Relaxed point defects in In2TeSe4 (I4/m)

Each is one defect in a periodic cell, named by the atoms that it adds and removes. Nearby atoms may have rearranged, and its site needn't be the most stable one. Unless it was free, the lattice is the bulk crystal's, which may come from another functional.

Se in place of one In atom (In15Se33Te8, charge +1), relaxed in r2SCAN:
56
Lattice="7.7103 -7.7103 7.0176 7.7103 7.7103 7.0176 -7.7103 -7.7103 7.0176" pbc="T T T"
Te -3.849 -3.852 3.523
Te 3.855 -3.855 3.529
Se 1.386 -2.468 3.51
Se 2.493 1.383 3.515
In 0.005 -3.855 5.26
In 3.854 0.015 5.293
Se -2.475 -6.331 7.036
Se 5.241 -6.342 6.999
Se 1.388 -5.239 7.011
Se -1.386 -2.473 7.004
Se 6.372 -2.479 7.044
Se 2.479 -1.378 7.04
Te -0.001 -0.004 7.003
Te 7.729 0.04 7.035
Se 5.234 1.4 7.049
Se 6.335 5.246 7.013
Te 7.694 7.682 7.033
In 3.84 -7.726 8.74
In -0.002 -3.855 8.748
In -3.833 -7.731 8.796
Se 7.723 -3.866 8.775
In 3.836 0.023 8.8
In 7.707 3.86 8.79
Se 1.383 -10.175 10.521
Se 5.232 -9.082 10.507
Se 2.458 -6.329 10.486
Se -1.39 -5.226 10.526
Se 6.322 -5.206 10.518
Te -3.818 -3.875 10.512
Te 3.819 -3.83 10.501
Se 1.386 -2.478 10.52
Se 9.084 -2.503 10.508
Se 5.219 -1.381 10.542
Se 10.191 1.377 10.497
Se 6.328 2.471 10.533
Se -2.462 -9.092 10.581
Se 2.466 1.387 10.578
In 0.008 -11.565 12.249
In 3.835 -7.707 12.249
In 11.584 0.002 12.247
In 0.001 -3.851 12.28
In 7.707 -3.86 12.314
In 3.855 -0.013 12.312
Se 1.371 -12.954 14.03
Se 2.47 -9.074 14.024
Se 5.24 -6.316 13.977
Se 1.373 -5.243 14.038
Se 9.096 -5.238 14.039
Se 6.323 -2.473 14.034
Se 10.184 -1.39 13.978
Te 7.714 0.002 14.027
Se 2.475 -1.399 14.068
In 3.88 -7.693 15.758
In 7.709 -3.853 15.79
Se 5.256 -9.09 17.51
Se 6.33 -5.24 17.545

Se in place of one In atom (In15Se33Te8, charge +2, atomic moments summing to 0.6 μB), loosely relaxed in r2SCAN:
56
Lattice="7.7103 -7.7103 7.0176 7.7103 7.7103 7.0176 -7.7103 -7.7103 7.0176" pbc="T T T"
Te -0.002 -0.067 0.273
Se 1.299 -2.468 3.447
Te 3.775 -3.809 3.51
Se 2.507 1.469 3.512
In -0.051 -3.845 5.225
In 3.846 0.07 5.281
Se 5.287 -6.374 7.026
Se -2.512 -6.344 7.012
Se 1.361 -5.233 6.957
Se -1.383 -2.432 6.989
Se 2.485 -1.363 7.006
Se 5.273 1.375 7.049
Se 6.287 5.162 6.957
Te 7.789 0.011 7.102
Se 6.54 -2.64 7.324
In 3.818 -7.796 8.722
In 0.023 -3.824 8.701
In -3.853 -7.703 8.808
In 3.845 0.014 8.773
In 7.637 3.784 8.76
Se 8.029 -3.77 8.918
Se 2.479 -6.343 10.437
Se 6.512 -5.016 10.379
Te 3.858 -3.803 10.429
Se 5.206 -9.137 10.495
Se -1.449 -5.164 10.459
Se 1.441 -2.528 10.523
Se 2.419 1.344 10.514
Se 10.194 1.376 10.479
Se 6.291 2.419 10.532
Te 3.801 3.798 10.546
Se 1.339 -10.228 10.629
Se -2.499 -9.084 10.581
Se 8.995 -2.258 10.609
Se 5.195 -1.375 10.557
In 3.833 -7.718 12.222
In 11.602 0.032 12.232
In -0.023 -11.698 12.322
In 0.006 -3.909 12.254
In 3.773 -0.01 12.305
In 7.734 -3.763 12.394
Se 1.395 -13.313 13.802
Se 5.252 -6.283 13.915
Se 10.16 -1.38 13.922
Se 2.521 -9.084 14.049
Te 7.717 -7.682 14
Se 1.372 -5.297 14.017
Te 7.666 0.029 14.007
Se 9.085 -5.19 14.084
Se 6.273 -2.452 14.085
Se 2.452 -1.444 14.098
In 3.933 -7.638 15.737
In 7.663 -3.832 15.846
Te 3.925 -11.47 17.506
Se 5.321 -9.026 17.5
Se 6.236 -5.216 17.564

Te in place of one In atom (In15Se32Te9, charge +3), loosely relaxed in r2SCAN:
56
Lattice="7.7103 -7.7103 7.0176 7.7103 7.7103 7.0176 -7.7103 -7.7103 7.0176" pbc="T T T"
Te -0.012 -0.06 0.134
Se 1.37 -2.465 3.517
Se 2.498 1.406 3.498
Te 3.819 -3.855 3.582
In -0.019 -3.864 5.258
In 3.842 0.032 5.293
Se -2.47 -6.347 7.032
Se 5.258 -6.333 7.018
Se 1.387 -5.244 7
Se -1.407 -2.494 7.013
Se 6.323 -2.439 6.961
Te 0.002 -0.049 6.995
Se 5.228 1.433 7.039
Se 6.346 5.261 7.017
Se 2.498 -1.379 7.056
Te 7.712 0.078 7.076
In 3.829 -7.721 8.746
In -0.001 -3.866 8.741
In -3.819 -7.748 8.798
Te 7.758 -3.787 8.773
In 3.843 0.048 8.802
In 7.717 3.844 8.795
Te -3.791 -3.853 10.446
Te 3.785 -3.833 10.433
Se 1.4 -10.181 10.495
Se 5.239 -9.077 10.5
Se 2.439 -6.334 10.491
Se -1.405 -5.223 10.526
Se 6.323 -5.198 10.513
Se 1.403 -2.486 10.518
Se 5.222 -1.392 10.522
Se 10.203 1.372 10.499
Se 6.329 2.449 10.518
Te 3.883 3.855 10.492
Se -2.479 -9.116 10.605
Se 9.143 -2.45 10.645
Se 2.467 1.406 10.582
In -0.007 -11.556 12.19
In 3.822 -7.73 12.249
In 0.007 -3.855 12.278
In 3.862 -0.016 12.301
In 11.602 0.006 12.255
In 7.699 -3.875 12.366
Se 1.342 -13.002 13.974
Se 5.274 -6.347 13.957
Se 1.38 -5.254 14.031
Se 6.309 -2.465 14.035
Se 10.191 -1.387 13.978
Te 7.725 0.011 14.02
Se 2.454 -9.068 14.051
Se 9.079 -5.28 14.058
Se 2.475 -1.406 14.069
In 3.908 -7.694 15.763
In 7.691 -3.853 15.786
Se 5.29 -9.088 17.521
Se 6.29 -5.235 17.534

Te in place of one In atom (In15Se32Te9, charge +2, atomic moments summing to 0.6 μB), loosely relaxed in r2SCAN:
56
Lattice="7.7103 -7.7103 7.0176 7.7103 7.7103 7.0176 -7.7103 -7.7103 7.0176" pbc="T T T"
Te -3.839 -3.865 3.53
Te 3.829 -3.848 3.506
Se 1.368 -2.464 3.524
Se 2.493 1.412 3.499
In -0.012 -3.871 5.26
In 3.833 0.035 5.292
Se -2.465 -6.348 7.037
Se 5.258 -6.34 7.015
Se 1.392 -5.246 7.005
Se -1.401 -2.492 7.006
Se 6.288 -2.465 6.95
Se 2.484 -1.375 7.042
Te -0.009 -0.033 7.016
Te 7.701 0.067 7.035
Se 5.22 1.428 7.041
Se 6.339 5.243 7.017
Te 7.695 7.648 7.068
In 3.832 -7.73 8.741
In 0.004 -3.863 8.736
In -3.822 -7.736 8.802
Te 7.793 -3.758 8.771
In 3.835 0.035 8.795
In 7.714 3.851 8.801
Se 1.39 -10.182 10.502
Se 5.229 -9.087 10.5
Se 2.445 -6.338 10.487
Se -1.391 -5.223 10.523
Se 6.361 -5.195 10.494
Te -3.788 -3.847 10.502
Te 3.794 -3.834 10.474
Se 1.403 -2.49 10.518
Se 5.215 -1.389 10.526
Se 10.2 1.375 10.504
Se 6.328 2.451 10.522
Se -2.475 -9.092 10.601
Se 2.466 1.386 10.578
Se 9.165 -2.407 10.696
In -0.012 -11.563 12.2
In 3.818 -7.734 12.246
In 0.008 -3.858 12.28
In 3.862 -0.016 12.31
In 11.592 0.009 12.256
In 7.712 -3.866 12.36
Se 1.363 -13.005 13.956
Se 2.449 -9.071 14.05
Se 5.241 -6.338 13.958
Se 1.371 -5.257 14.039
Se 6.312 -2.474 14.043
Se 10.194 -1.396 13.98
Te 7.726 0.001 14.024
Se 9.089 -5.267 14.056
Se 2.485 -1.41 14.075
In 3.893 -7.686 15.763
In 7.697 -3.863 15.788
Se 5.285 -9.075 17.519
Se 6.303 -5.247 17.534

In in place of one Se atom (In17Se31Te8, charge +1), relaxed in r2SCAN:
56
Lattice="7.7103 -7.7103 7.0176 7.7103 7.7103 7.0176 -7.7103 -7.7103 7.0176" pbc="T T T"
Se 1.317 -2.469 3.507
Se 2.529 1.368 3.472
In 0.004 -3.916 5.249
In 3.823 -0.08 5.255
Se -2.33 -6.463 7.003
Te 7.662 -6.545 7.011
Se 4.998 -6.107 7.013
Se 1.442 -5.216 7.016
Se -1.491 -2.613 6.999
Se 6.401 -2.628 7.012
Se 2.4 -1.401 7.014
Te 7.633 0.012 7.018
Se 5.2 1.303 7.016
Se 6.241 5.267 7.004
In 7.617 3.938 8.707
In -3.806 -7.791 8.752
In 3.895 -7.773 8.787
In 7.551 -4.185 8.778
In -0.022 -3.918 8.765
In 3.833 -0.098 8.774
Se 9.047 -2.671 10.361
Se -2.489 -9.168 10.531
Se 2.407 -6.403 10.484
Te -3.808 -3.919 10.469
Se 1.311 -2.476 10.499
Se 5.215 -1.478 10.522
Se 10.123 1.323 10.547
Se 2.533 1.365 10.54
Se 6.353 2.423 10.487
Te 11.459 3.846 10.485
Se 5.27 -9.088 10.564
Se -1.371 -5.283 10.555
Te 3.731 -3.883 10.557
Te 3.921 3.784 10.56
Se 1.35 -10.385 10.683
Se 6.186 -5.317 10.69
In 11.599 -0.05 12.248
In -0.144 -11.892 12.272
In 3.869 -7.635 12.257
In 7.704 -3.882 12.255
In -0.092 -3.78 12.325
In 3.895 -0.088 12.286
In 3.459 -11.835 13.993
Se 2.487 -8.984 14.036
Te 7.669 -7.636 14.014
Se 5.209 -6.246 14.025
Se 1.295 -5.264 14.03
Se 9.058 -5.318 14.037
Se 6.421 -2.458 14.03
Se 10.293 -1.483 14.023
Se 2.293 -1.086 14.031
Te 7.89 -0.064 14.035
In 3.88 -7.629 15.804
In 7.705 -3.877 15.812
Se 6.19 -5.308 17.38
Se 5.268 -9.085 17.502

In in place of one Se atom (In17Se31Te8, charge +3), loosely relaxed in r2SCAN:
56
Lattice="7.7103 -7.7103 7.0176 7.7103 7.7103 7.0176 -7.7103 -7.7103 7.0176" pbc="T T T"
Se 2.341 1.321 3.415
Se 1.465 -2.53 3.461
In 0.093 -3.888 5.236
In 3.777 -0.028 5.171
Se 6.284 -2.602 6.819
Se -1.441 -2.557 6.918
Te 7.572 -0.02 6.915
Se 5.239 1.345 6.93
Te 0.144 -7.727 7.035
Se 5.301 -6.462 7.024
Se -2.751 -6.219 6.988
Se 1.456 -5.224 7.036
Se 2.434 -1.381 6.97
Se 6.37 5.25 7.039
Te 7.671 7.467 7.025
In -0.066 -3.887 8.708
In 3.784 0.023 8.701
In -3.96 -7.833 8.752
In 3.851 -7.688 8.816
In 7.79 3.75 8.805
In 7.026 -3.09 9.184
Se -1.496 -5.276 10.428
Se 5.134 -1.391 10.449
Te 3.883 -11.505 10.524
Se -2.441 -9.059 10.491
Se 6.283 -5.19 10.53
Te 3.694 -3.94 10.545
Se 1.29 -2.505 10.487
Se 2.449 1.385 10.513
Se 10.245 1.398 10.533
Te -3.709 -11.589 10.579
Se 1.452 -10.146 10.555
Se 5.28 -9.084 10.55
Se 2.422 -6.376 10.574
Se 9.042 -2.402 10.643
Se 6.352 2.432 10.554
In -0.08 -3.933 12.191
In 3.942 -7.649 12.304
In 3.737 -0.063 12.266
In 11.575 -0.036 12.255
In 7.709 -3.937 12.354
In 0.375 -11.745 12.457
In 3.138 -11.836 13.569
Te 7.688 -7.686 14.046
Se 1.289 -5.316 13.955
Se 2.509 -1.585 13.985
Se 2.566 -9.073 14.051
Se 5.246 -6.24 14.061
Se 9.087 -5.306 14.108
Se 6.418 -2.468 14.106
Se 10.116 -1.347 14.071
In 3.965 -7.668 15.83
In 7.725 -3.877 15.893
Te 3.734 -11.647 17.428
Se 5.209 -9.194 17.538
Se 6.46 -5.253 17.716

In in place of one Se atom (In17Se31Te8, charge -1), loosely relaxed in r2SCAN:
56
Lattice="7.7103 -7.7103 7.0176 7.7103 7.7103 7.0176 -7.7103 -7.7103 7.0176" pbc="T T T"
Se 1.285 -2.49 3.412
Se 2.396 1.346 3.612
In 0.003 -3.831 5.235
In 3.838 -0.078 5.275
Te 0.308 -7.648 7.019
Se 5.489 -6.343 7.011
Se -3.333 -5.89 7.018
Se 1.483 -5.113 7.02
Se -1.386 -2.487 7.015
Se 6.4 -2.495 7.014
Se 2.432 -1.44 7.022
Te 7.675 -0.071 7.012
Se 5.233 1.264 7.022
Se 5.861 4.845 7.018
In 7.507 3.817 8.731
In -3.967 -7.73 8.807
In 4.09 -7.618 8.79
In 0 -3.831 8.8
In 7.956 -3.809 8.817
In 3.845 -0.087 8.77
Se 1.425 -10.052 10.332
Se -1.423 -5.292 10.44
Se 2.397 1.347 10.422
Se -2.468 -9.058 10.486
Se 2.545 -6.328 10.483
Se 6.297 -5.132 10.544
Se 5.255 -9.137 10.57
Te 11.498 -3.864 10.578
Te 3.845 -3.825 10.573
Se 1.282 -2.492 10.625
Se 5.238 -1.349 10.59
Se 10.258 1.384 10.555
Se 6.288 2.418 10.618
Se 9.136 -2.339 10.714
In 0.25 -11.53 12.233
In 3.853 -7.717 12.281
In -0.207 -3.896 12.327
In 7.701 -3.842 12.296
In 3.725 -0.02 12.256
In 11.796 0.092 12.253
In 1.68 -13.091 14.041
Se 2.509 -9.121 14.035
Te 7.69 -7.711 14.043
Se 5.224 -6.314 14.025
Se 1.317 -5.185 14.038
Se 9.081 -5.241 14.037
Se 6.436 -2.339 14.027
Se 2.664 -1.624 14.047
Se 10.25 -1.232 14.033
Te 0.351 -0.147 14.036
In 3.86 -7.713 15.779
In 7.695 -3.836 15.768
Se 5.255 -9.137 17.499
Se 6.298 -5.135 17.521
Te 11.498 -3.863 17.486
Te 3.85 -3.823 17.503

In in place of one Se atom (In17Se31Te8, charge -3), loosely relaxed in r2SCAN:
56
Lattice="7.7103 -7.7103 7.0176 7.7103 7.7103 7.0176 -7.7103 -7.7103 7.0176" pbc="T T T"
Se 1.281 -2.506 3.476
Se 2.52 1.348 3.521
In -0.033 -3.869 5.262
In 3.859 -0.091 5.252
Se 5.409 -6.329 6.996
Se 1.42 -5.163 7.044
Se -1.382 -2.467 7.035
Se 6.435 -2.458 7.04
Se 2.443 -1.425 7.014
Se 5.246 1.263 6.993
Se 5.876 4.723 7.041
Te -7.533 -7.804 7.111
Te 0.058 -7.642 7.051
Se -2.318 -6.356 7.093
In 4.01 -7.69 8.739
In 8.045 -3.92 8.711
In 7.573 3.815 8.741
In -3.792 -7.757 8.756
In 0.008 -3.833 8.813
In 3.869 -0.061 8.763
Se 2.344 1.501 10.187
Se 1.376 -10.061 10.335
Se 2.544 -6.289 10.443
Se -2.434 -9.138 10.53
Se -1.358 -5.28 10.503
Se 6.3 -5.043 10.51
Te -3.844 -3.846 10.534
Se 5.269 -9.071 10.578
Te 3.845 -3.711 10.592
Se 1.271 -2.433 10.622
Se 9.181 -2.345 10.612
Se 10.245 1.34 10.556
Se 6.276 2.428 10.589
Se 5.035 -1.204 10.763
In 0.19 -11.642 12.24
In 3.843 -7.651 12.243
In 7.701 -3.732 12.239
In 11.719 -0.02 12.304
In -0.124 -3.861 12.366
In 3.482 0.392 12.416
In 1.803 -13.203 13.91
Se 2.533 -9.094 14.007
Te -0.009 -7.777 14.025
Te 7.701 -7.682 14.024
Se 5.231 -6.298 14.011
Se 9.05 -5.19 13.957
Se 6.325 -2.379 14.011
Se 10.35 -1.372 14.039
Se 1.418 -5.165 14.051
Se 2.577 -1.536 14.112
In 7.674 -3.821 15.729
In 3.88 -7.706 15.774
Se 6.262 -5.183 17.432
Te 11.456 -3.817 17.43
Se 5.299 -9.106 17.492
Te 3.841 -3.874 17.503

In in place of one Se atom (In17Se31Te8, charge +2, atomic moments summing to 0.6 μB), loosely relaxed in r2SCAN:
56
Lattice="7.7103 -7.7103 7.0176 7.7103 7.7103 7.0176 -7.7103 -7.7103 7.0176" pbc="T T T"
Se 1.315 -2.48 3.477
Se 2.508 1.368 3.465
Te -3.821 -3.93 3.607
In 0.077 -3.956 5.227
In 3.829 -0.104 5.225
Te 7.66 -6.549 7.009
Se -2.405 -6.412 7.004
Se 4.989 -6.108 7.011
Se 1.494 -5.237 7.012
In -3.804 -3.918 7.001
Se -1.369 -2.598 7.003
Se 6.319 -2.628 7.018
Se 2.384 -1.363 7.01
Te 7.573 -0.006 7.008
Se 5.219 1.267 7.011
Se 6.193 5.259 7.002
In -3.858 -7.801 8.744
In 7.573 3.925 8.707
In 3.898 -7.761 8.811
In 7.494 -4.179 8.774
In 0.066 -3.955 8.789
In 3.832 -0.111 8.795
Se 9.034 -2.665 10.312
Te -3.823 -3.929 10.415
Se -2.504 -9.182 10.49
Se 2.401 -6.415 10.515
Se -1.386 -5.291 10.518
Se 1.316 -2.482 10.533
Se 10.115 1.296 10.518
Se 2.506 1.367 10.547
Se 6.325 2.42 10.52
Te 11.449 3.817 10.465
Se 5.272 -9.102 10.58
Te 3.737 -3.895 10.565
Se 5.205 -1.475 10.554
Se 1.325 -10.374 10.726
Se 6.186 -5.323 10.71
In 7.71 -3.855 12.236
In 11.604 -0.049 12.231
In -0.215 -11.878 12.274
In 3.875 -7.655 12.27
In -0.13 -3.791 12.325
In 3.844 -0.094 12.29
Se 2.529 -9.099 14.036
Te 7.709 -7.534 14.025
Se 5.177 -6.232 14.027
Se 1.247 -5.285 14.032
Se 9.084 -5.267 14.036
Se 6.428 -2.445 14.026
Se 10.261 -1.456 14.031
Se 2.245 -1.094 14.03
Te 7.914 -0.071 14.033
In 3.892 -7.657 15.792
In 7.701 -3.853 15.826
Se 6.186 -5.318 17.362
Se 5.277 -9.103 17.489

In in place of one Se atom (In17Se31Te8, charge -2, atomic moments summing to 0.6 μB), loosely relaxed in r2SCAN:
56
Lattice="7.7103 -7.7103 7.0176 7.7103 7.7103 7.0176 -7.7103 -7.7103 7.0176" pbc="T T T"
Se 1.314 -2.508 3.441
Se 2.435 1.355 3.591
In -0.019 -3.831 5.251
In 3.861 -0.059 5.264
Te -0.127 -7.601 7.026
Se 5.537 -6.38 7.005
Se -3.391 -5.804 6.998
Se 1.324 -5.209 7.03
Se 6.412 -2.483 7.002
Se -1.384 -2.43 7.011
Se 2.448 -1.43 7.003
Se 5.253 1.267 7.025
Se 5.946 4.808 7.025
In 4.066 -7.723 8.712
In 7.578 3.796 8.737
In -3.865 -7.684 8.793
In -0.015 -3.806 8.792
In 7.963 -3.805 8.809
In 3.866 -0.101 8.762
Se 1.427 -10.035 10.33
Se 2.595 -6.327 10.439
Se 2.417 1.338 10.412
Se -2.423 -9.043 10.498
Se -1.422 -5.255 10.46
Se 5.273 -9.149 10.561
Se 6.339 -5.137 10.55
Te 3.893 -3.85 10.553
Te 11.524 -3.826 10.582
Se 1.322 -2.501 10.606
Se 5.273 -1.342 10.575
Se 10.306 1.397 10.571
Se 6.288 2.428 10.602
Se 9.135 -2.295 10.681
In 0.249 -11.541 12.212
In 3.873 -7.706 12.252
In -0.128 -3.899 12.332
In 7.717 -3.777 12.289
In 3.785 0.011 12.252
In 11.765 0.008 12.31
In 1.658 -13.087 14.033
Se 2.537 -9.103 14.027
Te -0.008 -7.783 14.024
Te 7.717 -7.665 14.03
Se 5.242 -6.301 14.003
Se 1.392 -5.208 14.039
Se 9.11 -5.196 14.015
Se 6.309 -2.43 14.02
Se 10.322 -1.309 14.017
Te 0.36 -0.142 14.038
Se 2.728 -1.585 14.054
In 7.705 -3.795 15.745
In 3.889 -7.689 15.778
Se 5.279 -9.125 17.49
Se 6.326 -5.146 17.487
Te 11.512 -3.855 17.471
Te 3.886 -3.834 17.523

One Te vacancy (In42Se84Te20, charge -2), relaxed in r2SCAN:
146
Lattice="-15.4206 0 7.0176 -7.7103 -15.4206 0 3.8552 3.8552 17.544" pbc="T T T"
In -7.638 -11.661 1.698
In -3.853 -7.711 1.756
Se -12.924 -14.046 3.496
Se -9.088 -12.948 3.509
Te -11.558 -11.585 3.512
Se -6.331 -10.202 3.496
Se -10.168 -9.076 3.516
Se -5.24 -6.336 3.51
Se -9.072 -5.232 3.502
Te -3.835 -3.835 3.512
Se -6.331 -2.445 3.512
Se -2.472 -1.374 3.503
In -15.443 -11.57 5.265
In -7.714 -11.563 5.253
In -11.57 -7.705 5.258
In -3.857 -7.708 5.259
In -7.694 -3.847 5.256
In -11.658 -0.075 5.322
In -3.864 -0.014 5.259
Se -17.911 -14.056 7.019
Se -10.189 -14.036 7.014
Se -21.658 -12.946 7.019
Se -14.058 -12.95 7.02
Se -6.326 -12.939 7.016
Se -16.832 -10.204 7.014
Se -9.096 -10.193 7.019
Se -12.945 -9.084 7.015
Se -5.228 -9.101 7.02
Te -7.715 -7.706 7.017
Te -15.432 -7.649 7.017
Se -17.907 -6.318 7.017
Se -10.187 -6.315 7.016
Se -2.482 -6.323 7.022
Se -14.06 -5.222 7.015
Se -6.316 -5.238 7.017
Se -9.097 -2.501 7.017
Se -1.378 -2.483 7.01
Se -12.928 -1.49 7.02
Se -5.215 -1.405 7.016
Te -7.778 0.002 7.021
Te -0.003 0.002 7.014
In -15.492 -3.762 8.71
In -11.656 -0.076 8.714
In -15.453 -11.569 8.764
In -7.71 -11.566 8.772
In -11.581 -7.696 8.767
In -3.857 -7.715 8.774
In -7.7 -3.853 8.771
In -3.86 -0.013 8.759
Se -20.652 -14.048 10.527
Se -16.791 -12.975 10.534
Se -9.088 -12.954 10.523
Te -19.295 -11.581 10.535
Te -11.573 -11.561 10.517
Se -14.055 -10.185 10.519
Se -6.339 -10.178 10.526
Se -17.888 -9.086 10.533
Se -10.187 -9.081 10.517
Se -12.966 -6.34 10.531
Se -5.238 -6.332 10.527
Se -16.792 -5.22 10.509
Se -9.073 -5.244 10.526
Te -3.851 -3.853 10.522
Te -11.576 -3.834 10.53
Se -14.036 -2.474 10.522
Se -6.328 -2.463 10.528
Se -10.198 -1.378 10.514
Se -2.466 -1.372 10.526
Se -5.237 1.372 10.519
In -15.427 -11.576 12.277
In -7.717 -11.566 12.286
In -11.568 -7.704 12.278
In -3.857 -7.707 12.295
In -15.415 -3.859 12.265
In -7.705 -3.862 12.281
In -11.557 0.001 12.274
In -3.848 0.01 12.283
Se -14.037 -12.937 14.041
Se -16.808 -10.193 14.033
Se -9.076 -10.188 14.046
Se -12.945 -9.103 14.031
Se -5.236 -9.091 14.038
Te -15.422 -7.712 14.039
Te -7.698 -7.731 14.029
Se -10.2 -6.322 14.033
Se -14.036 -5.233 14.033
Se -6.308 -5.225 14.03
Se -9.087 -2.485 14.042
Se -1.386 -2.479 14.028
Se -12.935 -1.388 14.034
Se -5.219 -1.381 14.041
Te -7.701 -0.004 14.043
Te 0.022 0.017 14.024
Se -10.186 1.388 14.037
Se -2.483 1.409 14.026
Se 1.379 2.484 14.033
Se -2.481 -6.344 14.051
In -15.414 -11.552 15.801
In -7.618 -11.489 15.847
In -3.781 -7.802 15.849
In -11.573 -7.712 15.789
In -15.417 -3.851 15.787
In -7.693 -3.869 15.793
In -11.564 0 15.788
In -3.822 0.004 15.796
Te -19.271 -11.567 17.547
Te -11.496 -11.567 17.538
Se -14.059 -10.16 17.544
Se -6.345 -10.075 17.54
Se -17.895 -9.082 17.549
Se -10.176 -9.064 17.543
Se -12.957 -6.328 17.543
Se -5.213 -6.342 17.545
Se -16.791 -5.243 17.538
Se -9.087 -5.249 17.544
Se -1.367 -5.246 17.543
Te -11.559 -3.859 17.541
Te -3.842 -3.915 17.545
Se -14.046 -2.464 17.541
Se -6.329 -2.481 17.545
Se -10.178 -1.372 17.542
Se -2.442 -1.361 17.545
Se -12.948 1.373 17.544
Se -5.215 1.385 17.54
Se 2.384 1.381 17.542
Se -9.085 2.471 17.546
Se -1.363 2.491 17.541
In -7.615 -11.49 19.238
In -15.41 -11.55 19.301
In -11.579 -7.717 19.304
In -15.417 -3.857 19.302
In -7.704 -3.859 19.303
In -11.56 -0.003 19.308
In -3.83 0.006 19.295
Se -12.943 -9.119 21.049
Te -15.439 -7.729 21.047
Se -9.106 -2.488 21.044
Te -7.716 0.02 21.047
Se -16.802 -10.19 21.057
Se -10.202 -6.332 21.058
Se -14.033 -5.229 21.05
Se -12.942 -1.363 21.065
Se -10.186 1.383 21.051
Se -6.35 2.482 21.064
In -15.421 -3.853 22.804
In -11.636 0.097 22.862
